Relaxed structures: Mg3Y4Ru2

Films of Mg3Y4Ru2 with (110) faces were cut to different thicknesses. Each has the bulk's composition, and bare surfaces. Indices refer to the conventional cell of the ordered crystal (P2/m). The in-plane lattice was held at the bulk's, and all atoms relaxed.

Mg3Y4Ru2 (P2/m), relaxed in PBEsol:
{"group": "P2/m", "cell": {"a": 7.33, "b": 3.902, "c": 8.088, "beta": 109.22}, "sites": [["Mg", "1b", 0, 0.5, 0], ["Mg", "2n", 0.2908, 0.5, 0.5092], ["Ru", "2n", 0.3431, 0.5, 0.8737], ["Y", "2m", 0.0884, 0, 0.7305], ["Y", "2m", 0.4012, 0, 0.1808]]}

The (110) surface of Mg3Y4Ru2 (P2/m), 3.4 Å film, relaxed in r2SCAN:
9
Lattice="8.1674 -0.0286 0 -2.4641 8.0113 0 0 0 15.8017" pbc="T T F"
Y 5.976 0.644 5.732
Y 0.343 2.555 7.81
Ru -0.404 5.22 7.758
Mg 2.371 5.762 7.753
Mg 5.707 7.01 7.901
Mg 3.339 0.276 8.049
Ru 6.114 0.818 8.044
Y 5.367 3.483 7.991
Y -0.266 5.394 10.07

The (110) surface of Mg3Y4Ru2 (P2/m), 3.4 Å film, relaxed in PBEsol:
9
Lattice="8.0882 -0.0005 0 -2.4128 7.9464 0 0 0 15.8017" pbc="T T F"
Y 5.929 0.735 5.776
Ru -0.389 5.153 7.707
Mg 2.369 5.725 7.721
Y 0.343 2.516 7.802
Mg 5.675 6.981 7.901
Y 5.332 3.499 8
Mg 3.307 0.29 8.081
Ru 6.065 0.862 8.095
Y -0.254 5.28 10.025

The (110) surface of Mg3Y4Ru2 (P2/m), 6.8 Å film, relaxed in r2SCAN:
18
Lattice="8.1674 -0.0286 0 -2.4641 8.0113 0 0 0 19.2037" pbc="T T F"
Y 5.815 0.466 6.283
Mg 0.849 6.12 7.004
Mg -1.768 7.757 7.522
Ru -1.499 5.113 7.692
Y 0.177 3.045 7.821
Ru 6.524 0.93 8.599
Y 5.045 3.249 8.551
Mg 3.571 0.498 8.807
Y 3.896 6.324 9.084
Y -0.643 5.78 10.119
Mg 2.146 3.595 10.396
Ru -0.806 3.163 10.605
Y 0.672 0.845 10.652
Y 5.54 1.048 11.382
Ru 4.752 6.992 11.512
Mg 5.021 4.348 11.682
Mg 2.404 5.985 12.2
Y -0.098 3.628 12.921

The (110) surface of Mg3Y4Ru2 (P2/m), 6.8 Å film, relaxed in PBEsol:
18
Lattice="8.0882 -0.0005 0 -2.4128 7.9464 0 0 0 19.2037" pbc="T T F"
Y 5.776 0.423 6.346
Mg 0.907 6.005 7.134
Mg -1.666 7.718 7.547
Ru 6.54 5.059 7.727
Y 0.103 3.004 7.802
Y 4.934 3.197 8.549
Ru 6.485 0.938 8.656
Mg 3.622 0.409 8.917
Y 3.963 6.269 9.061
Y -0.7 5.762 10.143
Mg 2.054 3.676 10.287
Ru -0.81 3.146 10.548
Y 0.741 0.888 10.655
Y 5.573 1.081 11.401
Ru 4.811 6.971 11.477
Mg 4.929 4.312 11.657
Mg 2.356 6.025 12.07
Y -0.101 3.661 12.858

The (110) surface of Mg3Y4Ru2 (P2/m), 10.2 Å film, relaxed in r2SCAN:
27
Lattice="8.1674 -0.0286 0 -2.4641 8.0113 0 0 0 22.6056" pbc="T T F"
Y 5.319 0.11 6.606
Ru -0.637 4.72 7.045
Mg 2.112 4.866 7.063
Y 0.27 2.342 7.661
Mg 5.802 6.869 7.721
Y 5.327 3.519 8.297
Ru 6.286 0.836 8.723
Mg 3.387 0.766 9.086
Y -0.018 5.517 9.399
Y 3.312 6.453 9.779
Ru -0.745 3.041 10.271
Mg 2.174 3.253 10.313
Y 0.359 0.49 10.95
Mg 5.714 5.066 11.303
Y 5.364 1.659 11.656
Mg 1.086 6.908 12.292
Ru 4.005 7.119 12.335
Y -0.052 3.707 12.826
Y 3.277 4.643 13.206
Mg 2.337 1.383 13.519
Ru 7.605 1.284 13.883
Y 6.1 6.612 14.309
Mg 5.625 3.263 14.885
Y 2.99 7.819 14.945
Mg 1.148 5.294 15.543
Ru 3.896 5.44 15.56
Y 0.405 2.039 16

The (110) surface of Mg3Y4Ru2 (P2/m), 10.2 Å film, relaxed in PBEsol:
27
Lattice="8.0882 -0.0005 0 -2.4128 7.9464 0 0 0 22.6056" pbc="T T F"
Y 5.294 0.157 6.662
Ru -0.65 4.651 7.129
Mg 2.086 4.866 7.089
Y 0.293 2.307 7.715
Mg 5.768 6.827 7.774
Y 5.284 3.502 8.346
Ru 6.256 0.84 8.791
Mg 3.358 0.745 9.115
Y 0.015 5.474 9.446
Y 3.281 6.398 9.792
Ru -0.715 3.017 10.28
Mg 2.174 3.224 10.332
Y 0.355 0.477 10.953
Mg 5.676 5.05 11.303
Y 5.321 1.676 11.653
Mg 1.089 6.876 12.274
Ru 3.978 7.083 12.326
Y -0.018 3.701 12.814
Y 3.248 4.626 13.16
Mg 2.317 1.409 13.491
Ru 7.508 1.313 13.815
Y 6.067 6.597 14.26
Mg 5.583 3.272 14.831
Y 2.97 7.793 14.891
Mg 1.177 5.234 15.517
Ru 3.913 5.449 15.477
Y 0.382 1.996 15.943

The (110) surface of Mg3Y4Ru2 (P2/m), 13.6 Å film, relaxed in r2SCAN:
36
Lattice="8.1674 -0.0286 0 -2.4641 8.0113 0 0 0 26.0076" pbc="T T F"
Y 5.45 0.147 6.556
Ru -0.625 4.775 7.048
Mg 2.102 4.957 7.082
Y 0.3 2.387 7.601
Mg 5.877 6.932 7.738
Y 5.328 3.564 8.246
Ru 6.291 0.884 8.718
Mg 3.392 0.724 8.949
Y -0.023 5.489 9.451
Y 3.347 6.476 9.807
Ru -0.746 2.972 10.207
Mg 2.22 3.246 10.26
Y 0.439 0.475 10.927
Mg 5.705 5.013 11.377
Y 5.267 1.636 11.601
Mg 1.033 6.883 12.32
Ru 3.937 7.12 12.396
Y 0.019 3.587 12.734
Y 3.247 4.629 13.274
Ru 7.497 1.068 13.611
Mg 2.233 1.333 13.687
Y -2 6.58 14.407
Mg 5.729 3.175 14.631
Y 2.828 7.741 15.081
Mg 1.047 4.97 15.748
Ru 4.013 5.244 15.801
Y -0.081 1.74 16.2
Y 3.29 2.727 16.557
Mg -0.126 7.491 17.058
Ru 5.143 7.303 17.29
Y 6.106 4.623 17.762
Mg 5.557 1.255 18.27
Y 2.966 5.829 18.406
Mg 1.165 3.259 18.925
Ru 3.892 3.441 18.959
Y 0.28 0.057 19.451

The (110) surface of Mg3Y4Ru2 (P2/m), 13.6 Å film, relaxed in PBEsol:
36
Lattice="8.0882 -0.0005 0 -2.4128 7.9464 0 0 0 26.0076" pbc="T T F"
Y 5.38 0.153 6.643
Mg 2.061 4.907 7.135
Ru -0.655 4.662 7.173
Y 0.303 2.304 7.691
Mg 5.809 6.842 7.815
Y 5.277 3.498 8.337
Ru 6.256 0.829 8.8
Mg 3.354 0.677 9.032
Y 0.001 5.43 9.524
Y 3.298 6.377 9.856
Ru -0.725 2.946 10.248
Mg 2.197 3.182 10.311
Y 0.399 0.436 10.957
Mg 5.665 4.978 11.403
Y 5.246 1.622 11.625
Mg 1.039 6.834 12.339
Ru 3.917 7.04 12.394
Y 0.048 3.573 12.755
Y 3.215 4.596 13.252
Ru 7.434 1.128 13.614
Mg 2.224 1.335 13.668
Y -1.983 6.547 14.383
Mg 5.686 3.191 14.605
Y 2.864 7.733 15.051
Mg 1.066 4.987 15.696
Ru 3.988 5.223 15.759
Y -0.035 1.792 16.152
Y 3.262 2.739 16.484
Mg -0.091 7.492 16.975
Ru 5.095 7.34 17.208
Y 6.074 4.67 17.67
Mg 5.542 1.326 18.192
Y 2.96 5.865 18.317
Ru 3.918 3.507 18.835
Mg 1.202 3.262 18.873
Y 0.296 0.069 19.365
